Relaxed structures: In0.25Al0.1875Ga0.5625As/GaAs on GaAs(001)

Each layer is strained to the substrate's lattice, and an alloy is one quasirandom cell.

A superlattice of the two layers (Al5As48Ga36In7), relaxed in r2SCAN:
96
Lattice="7.9917 0 0 0 7.9917 0 0 0 34.5533" pbc="T T T"
Ga 7.974 4.019 0.719
Ga 4.021 4.02 0.758
In 4.029 7.978 0.779
In 7.963 7.976 0.77
As 1.98 4.087 2.12
As 6.022 4 2.215
As 1.996 7.888 2.342
As 6 0.006 2.451
In 1.971 2.055 3.73
Al 6.021 2.059 3.74
Ga 1.974 5.926 3.734
Al 6.016 5.939 3.734
As 3.995 5.877 5.103
As 4.09 2.106 5.187
As 7.99 5.969 5.203
As 7.9 2.002 5.289
In 4.007 7.967 6.644
Ga 4.005 4.012 6.653
Ga 7.981 4.005 6.661
Ga 7.981 7.964 6.671
As 1.998 3.995 8.052
As 5.992 4.001 8.067
As 1.913 7.99 8.177
As 6.082 7.981 8.197
Ga 1.98 2.046 9.533
Al 6.009 2.043 9.53
Ga 1.98 5.945 9.527
Ga 6.007 5.941 9.519
As 3.999 2.087 10.923
As 4.007 5.908 10.902
As 7.976 5.888 10.936
As 7.987 2.109 10.959
Ga 4.009 4.013 12.429
In 4.019 7.981 12.448
Ga 7.977 4.014 12.469
In 7.967 7.981 12.451
As 2.007 4.084 13.839
As 5.983 3.997 13.92
As 1.998 7.893 14.023
As 5.992 0.01 14.117
In 2 2.043 15.434
Al 5.989 2.046 15.432
Ga 2.001 5.941 15.43
Al 5.989 5.955 15.418
As 7.986 5.96 16.844
As 4.091 2.022 16.945
As 7.894 2.023 16.938
As 4 5.965 16.852
Ga 4.009 4.016 18.328
Ga 7.978 4.015 18.326
Ga 4.009 7.97 18.281
Ga 7.978 7.968 18.273
As 1.997 4 19.713
As 5.994 4.018 19.747
As 1.996 7.987 19.68
As 5.995 7.968 19.713
Ga 1.997 1.992 21.108
Ga 5.994 1.992 21.114
Ga 1.997 6 21.117
Ga 5.994 6 21.152
As 0.002 1.995 22.526
As 3.993 1.995 22.525
As 0.008 5.997 22.541
As 3.987 5.997 22.54
Ga 0.003 0.003 23.942
Ga 3.993 0.003 23.942
Ga 0.003 3.994 23.942
Ga 3.993 3.993 23.942
As 1.997 0.003 25.348
As 5.994 0.002 25.345
As 1.997 3.995 25.357
As 5.994 3.996 25.353
Ga 1.997 1.993 26.759
Ga 5.994 1.993 26.759
Ga 1.997 6.001 26.759
Ga 5.994 6.001 26.76
As 0.002 1.986 28.166
As 3.994 1.987 28.163
As 0.001 6.008 28.171
As 3.995 6.008 28.168
Ga 0.004 3.994 29.549
Ga 3.993 3.994 29.545
Ga 0.003 0.005 29.603
Ga 3.994 0.005 29.598
As 5.992 3.988 30.935
As 2.002 0.007 31.028
As 5.991 0.012 31.013
As 2 3.996 30.953
Ga 2.003 2.037 32.41
Ga 5.991 2.037 32.399
Ga 2.003 5.963 32.397
Ga 5.991 5.96 32.357
As 4.002 2.09 33.821
As 7.989 2.082 33.804
As 4.02 5.911 33.78
As 7.971 5.916 33.763
